Relaxed structures from a DFT study of O on N's site in a stack of amorphous HfO2 and amorphous SiO2 between TiN(001) electrodes with 1.7 more O per nm²

They can include metastable forms and reference structures, such as a clean host or a free molecule. Learned potentials proposed many of the starting structures, and made any amorphous part.

A periodic cell (Hf35N64O123Si24Ti65), relaxed in r2SCAN:
311
Lattice="10.79 0 0 0 10.79 0 -0.2897 2.055 31.5144" pbc="T T T"
N 10.558 1.131 -0.002
N 5.531 4.413 0.026
N 0.562 7.719 0.015
N 8.856 9.406 0.044
N 2.239 10.218 0.038
N 6.381 0.287 0.053
N 3.929 1.939 0.054
N 8.053 2.736 0.11
Ti 3.482 4.01 0.147
N 9.696 5.27 0.081
Ti 0.999 5.689 0.143
N 7.183 6.876 0.076
Ti 2.641 8.137 0.148
N 4.682 8.545 0.067
Ti 4.309 10.623 0.086
Ti 5.956 2.326 0.171
Ti 5.113 6.487 0.151
N 8.471 0.684 2.106
Ti 10.543 1.09 2.081
N 1.807 1.509 2.085
Ti 3.858 1.901 2.137
N 5.975 2.333 2.133
Ti 8.107 2.739 2.12
N 10.123 3.171 2.091
Ti 1.367 3.532 2.135
N 3.471 3.997 2.122
N 7.627 4.82 2.111
Ti 9.662 5.247 2.128
N 0.972 5.662 2.111
Ti 3.049 6.074 2.131
N 5.138 6.494 2.126
Ti 7.241 6.92 2.127
N 9.279 7.326 2.095
Ti 0.511 7.77 2.143
N 2.63 8.16 2.121
N 6.804 8.982 2.099
Ti 8.869 9.405 2.131
N 0.148 9.821 2.08
Ti 2.2 10.268 2.112
N 4.306 10.641 2.127
Ti 6.41 0.258 2.15
Ti 5.592 4.419 2.167
Ti 4.742 8.586 2.162
N 10.533 1.101 4.241
Ti 5.97 2.326 4.227
N 1.392 3.582 4.232
Ti 3.46 3.998 4.223
N 5.552 4.413 4.244
N 9.696 5.243 4.23
Ti 0.989 5.673 4.213
Ti 5.132 6.49 4.219
N 0.568 7.745 4.231
Ti 2.644 8.157 4.239
N 4.728 8.567 4.247
Ti 6.8 8.989 4.247
N 8.874 9.397 4.235
Ti 4.296 10.648 4.246
Ti 8.463 0.692 4.3
Ti 1.81 1.507 4.293
N 3.879 1.926 4.26
N 8.043 2.753 4.251
Ti 10.108 3.17 4.289
Ti 7.635 4.817 4.278
N 3.058 6.077 4.254
N 7.214 6.901 4.252
Ti 9.281 7.311 4.273
Ti 0.162 9.82 4.262
N 2.225 10.236 4.26
N 6.386 11.05 4.252
N 5.958 2.332 6.346
Ti 1.381 3.592 6.339
N 3.461 4.006 6.326
Ti 5.535 4.421 6.316
Ti 9.699 5.256 6.317
N 0.981 5.671 6.349
N 5.143 6.492 6.33
Ti 0.568 7.75 6.331
N 2.657 8.158 6.345
Ti 4.747 8.557 6.323
Ti 8.887 9.388 6.306
N 8.457 0.675 6.385
Ti 10.528 1.079 6.383
N 1.803 1.515 6.381
Ti 3.882 1.948 6.413
Ti 8.015 2.75 6.394
N 10.099 3.169 6.392
N 7.622 4.825 6.37
Ti 3.077 6.072 6.394
Ti 7.204 6.907 6.403
N 9.291 7.319 6.39
N 6.813 8.982 6.413
N 0.153 9.811 6.381
Ti 2.215 10.23 6.418
N 4.307 10.639 6.372
Ti 6.397 11.031 6.353
Ti 8.415 0.722 8.443
Ti 1.745 1.57 8.438
Ti 5.93 2.329 8.426
Ti 10.114 3.237 8.436
Ti 3.443 4.02 8.379
N 5.521 4.418 8.371
N 9.703 5.24 8.43
Ti 0.944 5.696 8.438
Ti 5.171 6.489 8.405
N 0.575 7.744 8.441
Ti 2.692 8.158 8.419
N 4.776 8.578 8.426
O 8.896 9.396 8.384
Ti 4.337 10.591 8.386
N 3.85 1.925 8.538
N 1.361 3.621 8.454
Ti 7.601 4.759 8.452
N 3.076 6.076 8.531
N 7.24 6.901 8.545
Ti 9.36 7.207 8.474
Ti 6.725 9.037 8.55
Ti 0.24 9.762 8.461
N 6.368 11.045 8.477
N 10.521 1.089 8.563
N 8.019 2.733 8.613
N 2.255 10.23 8.708
O 5.834 2.474 10.477
O 7.581 4.761 10.503
O 5.197 6.451 10.538
O 9.244 7.112 10.536
O 2.903 8.068 10.452
O 0.195 9.879 10.481
O 8.513 11.461 10.478
O 1.666 1.905 10.599
O 3.129 4.017 10.575
O 1.02 5.805 10.574
O 7.164 8.91 10.573
Hf 3.855 2.093 10.688
O 10.085 3.039 10.688
Hf 3.266 6.106 10.688
Hf 7.187 6.786 10.72
Hf 7.773 2.76 10.931
Hf 10.59 0.993 11.079
Hf 2.153 9.784 11.063
O 3.958 10.834 11.221
Hf 1.026 3.931 11.391
Hf 10.49 7.062 12.036
Hf 7.91 10.138 12.027
O 1.386 8.181 12.407
O 6.818 1.135 12.473
O 1.306 11.092 12.504
O 10.493 5.041 12.628
O 2.643 5.511 12.633
O 9.425 1.085 12.711
O 3.88 2.147 12.743
O 9.372 8.807 12.739
O 7.976 3.472 12.847
O 7.16 6.665 12.837
O 6.112 9.505 12.921
O 5.1 4.473 13.146
Hf 4.927 11.186 13.193
O 1.407 3.14 13.433
Hf 6.851 4.843 13.809
Hf 2.324 7.166 13.855
O 4.171 7.721 13.851
Hf 3.394 3.909 13.959
Hf 8.05 1.752 14.093
O 10.486 6.977 14.187
Hf 6.138 7.918 14.179
Hf 1.828 1.062 14.304
O 3.347 10.381 14.269
O 8.217 10.403 14.403
Hf 10.636 4.746 14.62
Hf 9.814 8.987 14.753
O 5.95 11.64 14.937
O 9.674 2.945 15.048
O 1.788 5.487 15.043
O 0.198 10.732 15.003
O 3.51 2.097 15.093
O 6.771 3.241 15.173
O 6.064 6.168 15.219
O 1.732 8.389 15.39
O 8.552 5.2 15.478
O 8.003 8.122 15.471
O 4.21 4.266 15.812
O 5.527 9.097 15.778
Hf 3.536 9.22 16.092
O 8.191 1.463 16.232
O 1.265 2.026 16.22
Hf 5.109 2.3 16.263
Hf 7.131 10.33 16.268
O 3.48 7.051 16.51
Hf 10.248 1.126 16.559
O 10.319 7.916 16.695
Hf 8.212 3.516 16.761
O -0.063 5.341 16.75
Hf 1.4 6.825 16.816
Hf 5.007 5.741 16.862
Hf 8.633 6.726 16.904
O 9.175 10.117 16.949
O 3.125 10.882 16.957
O 6.225 3.915 17.515
O 6.086 11.611 17.531
O 9.871 2.791 17.728
O 6.725 6.788 17.698
Hf 2.238 1.591 17.98
O 4.093 2.562 18.107
O 0.504 11.077 18.119
O 1.473 8.466 18.194
O 6.984 9.36 18.16
O 8.663 4.979 18.263
Hf 10.307 9.231 18.405
O 4.137 9 18.525
Hf 0.061 4.311 18.595
O 1.608 5.791 18.619
O 4.47 6.237 18.758
O 9.137 7.471 18.983
O 1.486 3.119 19.07
Hf 5.74 7.954 19.063
O 7.532 2.137 19.197
Hf 5.813 3.088 19.314
Hf 7.029 11.006 19.343
Hf 2.526 9.19 19.718
O 9.001 10.34 19.924
O 2.723 11.333 19.871
Hf 2.944 5.743 20.106
Hf 8.407 5.94 20.122
O 5.321 12.023 20.146
O 0.454 9.317 20.387
O 10.151 4.79 20.546
O 7.032 4.333 20.559
O 4.574 4.496 20.622
O 6.304 6.688 20.626
O 6.296 9.396 20.617
O 3.068 7.595 20.699
Si 3.913 11.714 20.899
Si 10.013 10.044 21.187
Si 5.876 5.246 21.281
O 1.718 5.14 21.564
O 4.128 10.264 21.636
O 3.73 2.15 21.934
O 10.561 11.343 21.938
Si 0.291 4.544 21.953
O 8.409 6.246 22.042
Si 5.676 9.826 22.044
O 0.39 2.977 22.3
O 9.299 9.077 22.277
O 6.519 11.137 22.516
O 5.743 5.201 22.872
Si 0.44 1.549 23.013
O 5.635 8.743 23.227
O 10.363 5.19 23.252
O 1.97 11.891 23.342
Si 3.358 1.896 23.523
O 6.563 2.801 23.505
Si 8.924 5.897 23.52
O 0.649 8.479 23.618
Si 9.822 8.658 23.769
Si 6.223 12.048 23.85
O 3.192 9.211 24.04
Si 6.405 4.319 24.081
O 4.619 11.862 24.134
O 7.87 4.962 24.337
O 9.128 7.302 24.287
O 10.491 12.215 24.441
O 3.183 3.196 24.459
Si 4.618 8.572 24.476
Si 1.762 8.896 24.725
O 4.337 7.012 24.795
O 9.542 9.819 24.848
O 7.091 11.487 25.049
O 5.404 4.269 25.356
O 1.242 10.223 25.469
Si -0.222 10.928 25.453
Si 3.855 3.924 25.766
O 1.966 7.671 25.769
O 5.148 9.2 25.871
Si 3.3 6.796 26.05
O 2.973 5.242 26.068
Si 7.164 11.586 26.675
O 10.25 11.364 26.939
O 7.874 2.215 26.966
O 3.766 3.13 27.156
O 7.873 10.212 27.153
O 5.63 11.733 27.19
O 4.015 7.375 27.393
Si 4.926 8.73 27.438
O 8.211 4.815 27.594
O 8.674 7.503 27.615
O 1.703 12.45 27.636
O 10.183 3.022 27.83
Si 8.583 3.272 27.982
Si 0.123 12.376 28.027
Si 7.913 8.888 28.117
O 6.324 8.477 28.161
O 4.167 9.898 28.289
Si 2.832 2.557 28.37
Si 8.535 6.128 28.531
Si 5.001 11.281 28.614
O 3.929 12.398 29.208
O 2.093 3.526 29.404
O 9.799 5.645 29.445
O 8.092 2.915 29.475
O 8.674 9.293 29.477
O -0.087 11.807 29.499
O 7.339 6.503 29.562
O 6.238 11.062 29.586
Ti 8.147 2.766 31.295
Ti 1.61 3.576 31.275
Ti 9.888 5.269 31.27
Ti 8.952 9.353 31.292
Ti -0.137 11.846 31.343
Ti 7.288 6.845 31.371
Ti 6.504 11.062 31.443
N 1.13 5.64 31.507
N 2.765 8.13 31.496
